Relaxed surfaces of Cu2ZnSiTe4 (I-42m)

Miller indices refer to the conventional cell with roughly a = 6.0 Å, c = 11.9 Å. A slab's termination, or an adsorbate's site, needn't be the most stable one. Unless it was free, the lattice is the bulk crystal's, which may come from another functional.

A (001) slab (6 Cu, 3 Si, 12 Te and 3 Zn atoms), relaxed in r2SCAN+D3(BJ):
24
Lattice="5.939 0 0 0 5.939 0 0 0 32.0083" pbc="T T F"
Cu 0 2.97 8.306
Te 1.597 1.209 8.502
Te 4.342 4.73 8.502
Zn 2.97 2.97 10.023
Si 0 0 10.095
Te 4.512 1.466 11.622
Te 1.428 4.473 11.622
Cu 2.97 0 13.016
Cu 0 2.97 13.074
Te 1.538 1.523 14.47
Te 4.402 4.416 14.47
Zn 0 0 16.004
Si 2.97 2.97 16.004
Te 4.402 1.523 17.538
Te 1.538 4.416 17.538
Cu 0 2.97 18.934
Cu 2.97 0 18.992
Te 1.428 1.466 20.386
Te 4.512 4.473 20.386
Si 0 0 21.913
Zn 2.97 2.97 21.986
Te 4.342 1.209 23.507
Te 1.597 4.73 23.507
Cu 0 2.97 23.702

A (001) slab (8 Cu, 4 Si, 16 Te and 4 Zn atoms), relaxed in r2SCAN+D3(BJ) with the first 10 atoms held:
32
Lattice="5.939 0 0 0 5.939 0 0 0 37.9244" pbc="T T F"
Zn 0 0 16.004
Si 2.97 2.97 16.004
Te 4.408 1.531 17.538
Te 1.531 4.408 17.538
Cu 2.97 0 18.962
Cu 0 2.97 18.962
Te 1.438 1.438 20.386
Te 4.501 4.501 20.386
Si 0 0 21.92
Zn 2.97 2.97 21.92
Cu 0 2.97 8.306
Te 1.597 1.209 8.502
Te 4.342 4.73 8.502
Zn 2.97 2.97 10.023
Si 0 0 10.095
Te 4.512 1.466 11.622
Te 1.428 4.473 11.622
Cu 2.97 0 13.016
Cu 0 2.97 13.074
Te 1.538 1.523 14.47
Te 4.402 4.416 14.47
Te 4.507 1.447 23.454
Te 1.432 4.492 23.454
Cu 2.97 0 24.85
Cu 0 2.97 24.909
Te 1.542 1.503 26.302
Te 4.397 4.436 26.302
Si 2.97 2.97 27.83
Zn 0 0 27.902
Te 4.567 1.76 29.423
Te 1.372 4.179 29.423
Cu 2.97 0 29.618
